Relaxed structures from a DFT study of the reaction O-MoCl4* + iPrOH → O-MoCl3(OiPr)* + HCl (co-reactant's ligand exchange; following O-H* + MoCl5 → O-MoCl4* + HCl; the grafted Mo is bonded to one O of the surface) on α-cristobalite SiO2(101) with 4.9 single silanols per nm²

They can include metastable forms and reference structures, such as a clean host or a free molecule. Learned potentials proposed many of the starting structures, and made any amorphous part.

A slab (C3Cl3H22MoO65Si32, net moment 1 μB), relaxed in r2SCAN+rVV10 with the first 40 atoms held:
126
Lattice="12.8567 0 0 -2.0524 12.6918 0 0 0 27.5" pbc="T T F"
H 7.08 2.814 6
H 3.353 5.987 6
H -0.375 9.16 6
H 8.755 12.333 6
H 1.73 0.184 6.474
H 10.859 3.357 6.474
H 7.132 6.53 6.474
H 3.405 9.703 6.474
O 5.86 1.102 7.332
O 2.133 4.275 7.332
O 11.262 7.448 7.332
O 7.535 10.621 7.332
Si 6.589 2.542 7.355
Si 2.862 5.715 7.355
Si -0.866 8.888 7.355
Si 8.264 12.061 7.355
Si 2.254 0.294 7.843
O 9.266 0.518 7.774
Si 11.383 3.467 7.843
O 5.539 3.691 7.774
Si 7.656 6.64 7.843
O 1.812 6.864 7.774
Si 3.929 9.813 7.843
O 10.942 10.037 7.774
O 0 2.816 7.898
O 9.129 5.989 7.898
O 5.402 9.162 7.898
O 1.675 12.335 7.898
Si 5.232 0.017 8.345
O 2.383 1.84 8.29
Si 1.505 3.19 8.345
O 11.512 5.013 8.29
Si 10.634 6.363 8.345
O 7.785 8.186 8.29
Si 6.907 9.536 8.345
O 4.058 11.358 8.29
O 7.806 2.577 8.414
O 4.078 5.75 8.414
O 0.351 8.923 8.414
O 9.48 12.096 8.414
Si 1.645 8.063 8.844
Si 9.104 1.717 8.863
O 10.407 2.671 8.865
Si 5.377 4.895 8.861
O 6.682 5.846 8.863
O 2.952 9.016 8.866
Si 10.786 11.238 8.857
O -0.776 12.202 8.86
O 5.206 0.666 9.824
O 1.513 3.853 9.808
O 10.628 6.999 9.828
O 7 10.174 9.818
O 1.391 7.465 10.319
O 8.908 1.152 10.371
O 5.181 4.374 10.381
O 10.669 10.659 10.363
O 0.033 2.206 11.223
Si 0.817 3.624 11.238
O 5.51 8.493 11.168
Si 6.306 9.903 11.238
Si 4.562 0.461 11.286
O 9.212 5.33 11.282
Si 9.972 6.764 11.281
O 1.695 11.751 11.311
O 5.262 11.112 11.498
O -0.204 4.83 11.561
O 8.951 7.968 11.626
O 3.591 1.685 11.668
Si 1.896 7.679 11.837
Si 9.365 1.337 11.92
Si 5.632 4.592 11.926
Si 11.088 10.912 11.913
O 3.375 7.055 11.993
O 10.853 0.774 12.167
O 7.097 3.976 12.172
O 2.046 9.257 12.157
O -1.669 12.488 12.236
O 5.779 0.417 12.35
O 9.419 2.894 12.332
O 5.745 6.154 12.343
Si 4.887 7.519 12.304
O -0.305 10.324 12.288
Si 12.403 1.167 12.377
O 1.981 3.669 12.352
Si 8.65 4.312 12.423
O 11.143 6.815 12.394
O 7.406 9.916 12.417
Si 1.268 10.64 12.409
Si -0.408 5.929 12.739
Si 5.007 12.198 12.663
Si 3.293 2.833 12.783
O 0.876 6.911 12.824
Si 8.768 9.098 12.783
O 9.991 10.154 12.817
O 8.344 0.466 12.852
O 4.571 3.821 12.871
O 4.982 8.386 13.688
O -0.203 1.856 13.83
O 8.86 5.007 13.879
H 4.903 10.312 13.865
O 1.756 11.236 13.864
O 4.62 11.246 13.983
O -0.754 5.186 14.143
H 0.708 1.827 14.161
O 2.842 2.199 14.202
H 9.768 5.045 14.209
O 8.644 8.427 14.247
H -0.378 4.314 14.301
H 8.435 7.489 14.295
H 4.227 8.289 14.308
H 3.506 1.73 14.736
Cl 2.536 8.818 15.388
Mo 2.782 11.239 15.434
Cl 5.283 0.863 15.492
H 6.566 11.629 15.851
H 5.432 9.416 16.074
O 4.136 10.901 16.573
C 6.503 11.134 16.819
C 5.334 10.169 16.864
Cl 1.049 11.426 16.875
H 7.428 10.578 16.983
H 6.402 11.89 17.599
H 4.265 8.844 18.182
C 5.14 9.492 18.205
H 6.02 8.888 18.43
H 5.014 10.237 18.991

A slab (C3Cl3H22MoO65Si32, net moment 1 μB), relaxed in r2SCAN+rVV10 with the first 40 atoms held:
126
Lattice="12.8567 0 0 -2.0524 12.6918 0 0 0 27.5" pbc="T T F"
H 7.08 2.814 6
H 3.353 5.987 6
H -0.375 9.16 6
H 8.755 12.333 6
H 1.73 0.184 6.474
H 10.859 3.357 6.474
H 7.132 6.53 6.474
H 3.405 9.703 6.474
O 5.86 1.102 7.332
O 2.133 4.275 7.332
O 11.262 7.448 7.332
O 7.535 10.621 7.332
Si 6.589 2.542 7.355
Si 2.862 5.715 7.355
Si -0.866 8.888 7.355
Si 8.264 12.061 7.355
Si 2.254 0.294 7.843
O 9.266 0.518 7.774
Si 11.383 3.467 7.843
O 5.539 3.691 7.774
Si 7.656 6.64 7.843
O 1.812 6.864 7.774
Si 3.929 9.813 7.843
O 10.942 10.037 7.774
O 0 2.816 7.898
O 9.129 5.989 7.898
O 5.402 9.162 7.898
O 1.675 12.335 7.898
Si 5.232 0.017 8.345
O 2.383 1.84 8.29
Si 1.505 3.19 8.345
O 11.512 5.013 8.29
Si 10.634 6.363 8.345
O 7.785 8.186 8.29
Si 6.907 9.536 8.345
O 4.058 11.358 8.29
O 7.806 2.577 8.414
O 4.078 5.75 8.414
O 0.351 8.923 8.414
O 9.48 12.096 8.414
Si 9.106 1.719 8.849
Si 1.65 8.064 8.85
Si 10.776 11.238 8.846
O 10.409 2.674 8.864
Si 5.38 4.891 8.853
O 6.679 5.85 8.863
O 2.95 9.022 8.866
O -0.774 12.19 8.868
O 5.259 0.667 9.825
O 1.514 3.809 9.835
O 10.666 7.017 9.819
O 6.921 10.166 9.829
O 8.921 1.133 10.339
O 5.215 4.299 10.346
O 1.448 7.487 10.345
O 10.549 10.656 10.333
O 9.268 5.324 11.235
O 1.777 11.699 11.219
Si 4.625 0.429 11.287
Si 0.898 3.591 11.305
Si 10.016 6.758 11.269
O 5.509 8.532 11.32
Si 6.293 9.946 11.299
O 0.12 2.171 11.357
O -0.119 4.796 11.645
O 8.981 7.94 11.627
O 5.301 11.167 11.64
O 3.598 1.62 11.654
Si 9.433 1.337 11.86
Si 5.736 4.522 11.867
Si 1.977 7.669 11.865
Si 11.073 10.823 11.851
O 3.44 7.036 12.048
O -0.298 10.191 11.975
O 10.895 0.674 12.069
O 7.207 3.901 12.097
O 9.602 2.902 12.223
O 5.842 6.089 12.22
O 2.099 9.247 12.235
Si 1.228 10.588 12.24
O -1.633 12.379 12.264
O 5.779 0.411 12.412
Si 12.429 1.058 12.388
O 2.089 3.633 12.395
Si 8.753 4.27 12.359
O 11.186 6.794 12.386
Si 4.969 7.439 12.393
O 7.483 9.965 12.393
O 8.377 0.614 12.837
Si 3.413 2.78 12.78
O 4.707 3.739 12.836
Si -0.353 5.944 12.768
O 0.934 6.917 12.845
Si 8.772 9.072 12.772
O 10.071 10.04 12.834
Si 5.072 12.275 12.802
O 1.405 11.313 13.724
O 8.965 4.919 13.836
O -0.187 1.69 13.879
O 5.026 8.002 13.902
H 9.872 4.903 14.173
O -0.724 5.272 14.204
O 8.428 8.401 14.206
O 4.914 11.528 14.215
O 3.222 2.148 14.26
H 5.857 8.339 14.254
H 8.84 7.564 14.434
H 2.337 1.843 14.485
H -0.14 4.591 14.548
H 12.458 1.123 14.626
H 5.891 1.812 14.742
H 4.275 11.837 14.877
Cl -0.422 9.695 15.535
Mo 1.354 11.205 15.522
C 6.167 1.686 15.788
H 7.114 1.147 15.852
O 2.797 12.384 15.917
H 6.308 2.679 16.219
H 4.147 1.539 16.487
Cl 2.62 9.589 16.466
Cl 2.01 0.001 16.57
C 5.073 0.965 16.553
C 5.44 0.705 18.001
H 6.341 0.091 18.061
H 4.631 0.191 18.521
H 5.628 1.652 18.508
